Relaxed structures: Fm-3m TaC(100) on Pmmn Ag3Sn(001)

6 cells of TaC(100) on 2 of Ag3Sn(001), with [011] along [010]; the film is strained by +0.8% and −4.4% in the plane and +0.5% along its normal. The learned potential PET-MAD placed the film on the substrate, for up to three pairs of terminations. DFT then relaxed up to 6 Å on each side of the interface, with the rest of the substrate held and the rest of the film rigid, and the same atoms of each slab alone.

The interface (36 Ag, 36 C, 12 Sn and 36 Ta atoms), relaxed in r2SCAN+rVV10:
120
Lattice="0 6.0215 0 -9.527 0 0 0 0 40.96" pbc="T T F"
Sn -7.144 0.001 6.795
Sn -2.381 0.001 6.795
Ag -7.143 3.011 7.027
Ag -2.38 3.011 7.027
Ag -9.523 1.472 7.67
Ag -4.76 1.472 7.67
Ag -9.525 4.548 7.674
Ag -4.762 4.548 7.674
Ag -7.144 1.474 9.422
Ag -2.381 1.474 9.422
Ag -7.145 4.544 9.424
Ag -2.381 4.544 9.424
Ag -4.765 6.021 10.224
Ag -0.002 6.021 10.224
Sn -4.764 3.009 10.28
Sn 0 3.009 10.28
Sn -7.145 0 12.005
Sn -2.382 0 12.005
Ag -7.145 3.011 12.03
Ag -2.382 3.011 12.03
Ag -4.764 1.505 12.876
Ag 0 1.505 12.876
Ag -4.764 4.517 12.876
Ag 0 4.517 12.876
Ag -7.145 1.506 14.561
Ag -2.382 1.506 14.561
Ag -7.145 4.516 14.561
Ag -2.382 4.516 14.561
Ag -4.764 0 15.407
Ag 0 0 15.407
Sn -4.764 3.011 15.432
Sn 0 3.011 15.432
Ag -7.145 3.015 17.122
Sn -7.146 0.004 17.191
Sn -2.381 0.003 17.259
Ag -2.382 3.015 17.272
Ag -4.758 1.494 18.002
Ag -0.005 1.494 18.002
Ag -4.758 4.535 18.002
Ag -0.005 4.535 18.002
Ag -7.146 1.525 19.69
Ag -7.146 4.508 19.69
Ag -2.381 1.497 19.883
Ag -2.381 4.536 19.884
Ag -9.447 0.005 20.515
Ag -4.843 0.005 20.512
Sn -9.444 3.016 20.488
Sn -4.846 3.016 20.485
C -8.738 0.005 22.846
C -5.567 0.005 22.844
C -8.734 3.015 22.847
C -5.571 3.015 22.847
C -2.389 0.005 22.874
C -2.389 3.015 22.936
Ta -7.152 1.505 23.024
Ta -3.934 1.505 23.05
Ta -0.845 1.505 23.049
Ta -7.152 4.527 23.023
Ta -3.934 4.525 23.05
Ta -0.845 4.526 23.049
C -7.153 1.507 25.136
C -7.153 4.525 25.136
Ta -8.736 0.005 25.185
Ta -5.569 0.005 25.186
Ta -2.389 0.005 25.22
C -3.98 1.51 25.162
C -0.799 1.51 25.162
Ta -8.738 3.016 25.178
Ta -5.568 3.016 25.179
Ta -2.389 3.016 25.219
C -3.979 4.522 25.163
C -0.799 4.522 25.162
C -8.74 0.005 27.418
C -5.565 0.005 27.418
C -2.389 0.005 27.437
Ta -7.153 1.512 27.351
Ta -3.981 1.511 27.368
Ta -0.797 1.511 27.367
C -8.739 3.016 27.416
C -5.566 3.016 27.416
C -2.389 3.016 27.439
Ta -7.153 4.52 27.35
Ta -3.981 4.521 27.368
Ta -0.798 4.521 27.368
Ta -8.74 0.004 29.639
Ta -5.565 0.004 29.639
Ta -2.389 0.004 29.639
C -7.153 1.51 29.639
C -3.977 1.51 29.639
C -0.801 1.51 29.639
Ta -8.74 3.015 29.639
Ta -5.565 3.015 29.639
Ta -2.389 3.015 29.639
C -7.153 4.52 29.639
C -3.977 4.52 29.639
C -0.801 4.52 29.639
Ta -7.154 1.511 31.818
Ta -3.978 1.511 31.818
Ta -0.802 1.511 31.818
Ta -7.154 4.521 31.818
Ta -3.978 4.521 31.818
Ta -0.802 4.521 31.818
C -8.741 0.006 31.899
C -5.565 0.006 31.899
C -2.39 0.006 31.899
C -8.741 3.017 31.899
C -5.565 3.017 31.899
C -2.39 3.017 31.899
Ta -8.738 0.01 33.969
Ta -5.562 0.01 33.969
Ta -2.386 0.01 33.969
Ta -8.738 3.021 33.969
Ta -5.562 3.021 33.969
Ta -2.386 3.021 33.969
C -7.151 1.515 34.206
C -3.975 1.515 34.206
C -0.799 1.515 34.206
C -7.151 4.526 34.206
C -3.975 4.526 34.206
C -0.799 4.526 34.206

The strained slab of Fm-3m TaC(100) alone (36 C and 36 Ta atoms), relaxed in r2SCAN+rVV10:
72
Lattice="0 6.0215 0 -9.527 0 0 0 0 25.6" pbc="T T F"
C -8.741 0.003 7.122
C -5.566 0.003 7.122
C -2.39 0.003 7.122
C -8.741 3.014 7.122
C -5.566 3.014 7.122
C -2.39 3.014 7.122
Ta -7.154 1.508 7.346
Ta -3.978 1.508 7.345
Ta -0.802 1.508 7.345
Ta -7.154 4.519 7.345
Ta -3.978 4.519 7.345
Ta -0.802 4.519 7.345
C -7.154 1.508 9.421
C -3.978 1.508 9.421
C -0.802 1.508 9.421
C -7.154 4.519 9.42
C -3.978 4.519 9.42
C -0.802 4.519 9.421
Ta -8.742 0.003 9.49
Ta -5.566 0.003 9.49
Ta -2.39 0.003 9.49
Ta -8.742 3.014 9.49
Ta -5.566 3.014 9.49
Ta -2.39 3.014 9.49
Ta -7.154 1.51 11.634
Ta -3.979 1.511 11.633
Ta -0.803 1.51 11.633
Ta -7.154 4.521 11.633
Ta -3.979 4.521 11.633
Ta -0.803 4.521 11.633
C -8.742 0.005 11.709
C -5.566 0.005 11.709
C -2.391 0.005 11.709
C -8.742 3.016 11.709
C -5.566 3.016 11.709
C -2.39 3.016 11.709
Ta -8.741 0.003 13.917
Ta -5.566 0.003 13.917
Ta -2.39 0.003 13.917
C -7.153 1.509 13.917
C -3.978 1.509 13.917
C -0.802 1.509 13.917
Ta -8.741 3.014 13.917
Ta -5.566 3.014 13.917
Ta -2.39 3.014 13.917
C -7.153 4.519 13.917
C -3.978 4.519 13.917
C -0.802 4.519 13.917
Ta -7.154 1.51 16.096
Ta -3.979 1.51 16.096
Ta -0.803 1.51 16.096
Ta -7.154 4.521 16.096
Ta -3.979 4.521 16.096
Ta -0.803 4.521 16.096
C -8.742 0.005 16.178
C -5.566 0.005 16.178
C -2.391 0.005 16.178
C -8.742 3.016 16.178
C -5.566 3.016 16.178
C -2.391 3.016 16.178
Ta -8.739 0.009 18.247
Ta -5.563 0.009 18.247
Ta -2.387 0.009 18.247
Ta -8.739 3.02 18.247
Ta -5.563 3.02 18.247
Ta -2.387 3.02 18.247
C -7.152 1.514 18.485
C -3.976 1.514 18.485
C -0.8 1.514 18.485
C -7.152 4.525 18.485
C -3.976 4.525 18.485
C -0.8 4.525 18.485
